Relaxed point defects in GaZr4Se8 (R-3m)

Each is one defect in a periodic cell, named by the atoms that it adds and removes. Nearby atoms may have rearranged, and its site needn't be the most stable one. Unless it was free, the lattice is the bulk crystal's, which may come from another functional.

One Zr vacancy (Ga4Se32Zr15), relaxed in r2SCAN+rVV10:
51
Lattice="7.5138 4.3381 -6.8182 7.5138 -4.3381 6.8182 0 -8.6762 -6.8182" pbc="T T T"
Se 5.632 -5.425 -11.834
Se 9.396 -5.425 -11.834
Se 7.514 -2.165 -11.834
Se 7.514 -4.338 -8.655
Ga 3.757 -2.169 -6.818
Se 7.514 -6.583 -5.06
Se 5.569 -3.215 -5.06
Se 9.458 -3.215 -5.06
Se 5.632 -9.768 -5.012
Se 9.396 -9.768 -5.012
Se 3.754 -6.509 -5.002
Se 11.273 -6.509 -5.002
Se 1.87 -3.253 -5.012
Se 13.158 -3.253 -5.012
Se 3.752 0.007 -5.012
Se 7.514 0.003 -5.002
Se 11.276 0.007 -5.012
Zr 7.514 -10.825 -3.419
Zr 1.896 -7.582 -3.399
Zr 13.132 -7.582 -3.399
Zr 5.686 -7.504 -3.409
Zr 9.342 -7.504 -3.409
Zr 0 -4.338 -3.409
Zr 3.858 -4.338 -3.409
Zr 11.17 -4.338 -3.409
Zr 5.686 -1.172 -3.409
Zr 9.342 -1.172 -3.409
Zr 1.896 -1.095 -3.419
Zr 13.132 -1.095 -3.419
Zr 7.514 2.149 -3.399
Zr 3.757 2.169 -3.409
Se 3.752 -8.683 -1.806
Se 7.514 -8.679 -1.816
Se 11.276 -8.683 -1.806
Se 5.569 -5.461 -1.759
Se 9.458 -5.461 -1.759
Se 1.87 -5.423 -1.806
Se 13.158 -5.423 -1.806
Se 3.754 -2.168 -1.816
Se 11.273 -2.168 -1.816
Se 7.514 -2.093 -1.759
Se 5.632 1.092 -1.806
Se 9.396 1.092 -1.806
Ga 3.757 -6.507 0
Ga 0 0 0
Ga 7.514 0 0
Se 7.514 -4.338 1.837
Zr 3.757 -2.169 3.409
Se 7.514 -6.511 5.016
Se 5.632 -3.252 5.016
Se 9.396 -3.252 5.016

One Se vacancy (Ga4Se31Zr16), relaxed in r2SCAN+rVV10:
51
Lattice="7.5138 4.3381 -6.8182 7.5138 -4.3381 6.8182 0 -8.6762 -6.8182" pbc="T T T"
Se 5.667 -5.502 -11.779
Se 7.503 -2.156 -11.828
Zr 7.513 0.001 -10.21
Se 7.495 -4.397 -8.651
Se 9.243 -9.675 -5.198
Se 1.917 -9.734 -5.081
Se 5.618 -9.717 -5.137
Se 7.467 -6.515 -5.137
Se 5.631 -3.3 -5.081
Se 3.72 -6.486 -5.033
Se 11.281 -6.492 -5.016
Se 1.862 -3.251 -5.01
Se 13.165 -3.263 -5.023
Se 9.398 -3.242 -5.021
Se 3.842 0.013 -4.96
Se 7.524 -0.006 -4.96
Se 11.264 -0.011 -5.021
Zr 10.973 -10.673 -3.666
Zr 5.622 -7.584 -3.457
Zr 9.295 -7.508 -3.484
Zr 5.7 -1.28 -3.476
Zr 7.715 2.211 -3.476
Zr 3.798 -10.819 -3.448
Zr 1.898 -7.56 -3.395
Zr 13.132 -7.607 -3.418
Zr 3.74 -4.371 -3.395
Zr 7.512 -4.387 -3.448
Zr 11.267 -4.337 -3.409
Zr 9.405 -1.092 -3.364
Zr 13.146 -1.082 -3.409
Se 7.489 -8.662 -1.869
Se 11.224 -8.73 -1.877
Se 3.762 -8.669 -1.805
Se 1.874 -5.42 -1.751
Se 5.631 -5.43 -1.805
Se 9.387 -5.415 -1.799
Se 13.149 -5.447 -1.788
Se 11.292 -2.181 -1.801
Se 3.798 -2.123 -1.833
Se 7.535 -2.186 -1.728
Se 9.418 1.075 -1.728
Ga 6.803 0.41 -0.895
Ga 7.49 -12.962 -0.037
Ga 3.782 -6.522 0.011
Ga 11.214 -6.512 -0.037
Se 7.506 -4.354 1.802
Zr 7.393 -2.126 3.334
Zr 9.397 -5.4 3.4
Se 9.415 -3.186 4.941
Se 7.535 -6.495 5.03
Se 5.626 -3.253 5.019

One Ga vacancy (Ga3Se32Zr16), relaxed in r2SCAN+rVV10:
51
Lattice="7.5138 4.3381 -6.8182 7.5138 -4.3381 6.8182 0 -8.6762 -6.8182" pbc="T T T"
Se 5.602 -5.442 -11.882
Se 9.426 -5.442 -11.882
Se 7.514 -2.13 -11.882
Se 7.514 -4.338 -8.707
Ga 3.757 -2.169 -6.818
Se 5.658 -9.777 -4.996
Se 9.369 -9.777 -4.996
Se 3.783 -6.492 -5.02
Se 7.514 -6.501 -5.028
Se 11.244 -6.492 -5.02
Se 5.641 -3.257 -5.028
Se 9.387 -3.257 -5.028
Se 1.875 -3.225 -4.996
Se 13.152 -3.225 -4.996
Se 3.731 -0.011 -4.996
Se 7.514 -0.031 -5.02
Se 11.297 -0.011 -4.996
Zr 1.864 -7.6 -3.504
Zr 13.164 -7.6 -3.504
Zr 7.514 2.186 -3.504
Zr 5.635 -7.592 -3.409
Zr 9.392 -7.592 -3.409
Zr 0 -4.338 -3.409
Zr 3.757 -4.338 -3.409
Zr 7.514 -4.338 -3.409
Zr 11.271 -4.338 -3.409
Zr 5.635 -1.085 -3.409
Zr 9.392 -1.085 -3.409
Zr 3.757 2.169 -3.409
Zr 7.514 -10.862 -3.314
Zr 1.864 -1.076 -3.314
Zr 13.164 -1.076 -3.314
Se 3.731 -8.665 -1.822
Se 11.297 -8.665 -1.822
Se 7.514 -8.646 -1.798
Se 1.875 -5.451 -1.822
Se 13.152 -5.451 -1.822
Se 5.641 -5.419 -1.79
Se 9.387 -5.419 -1.79
Se 3.783 -2.184 -1.798
Se 7.514 -2.176 -1.79
Se 11.244 -2.184 -1.798
Se 5.658 1.101 -1.822
Se 9.369 1.101 -1.822
Ga 3.757 -6.507 0
Ga 7.514 0 0
Se 7.514 -4.338 1.889
Zr 3.757 -2.169 3.409
Se 7.514 -6.546 5.064
Se 5.602 -3.234 5.064
Se 9.426 -3.234 5.064
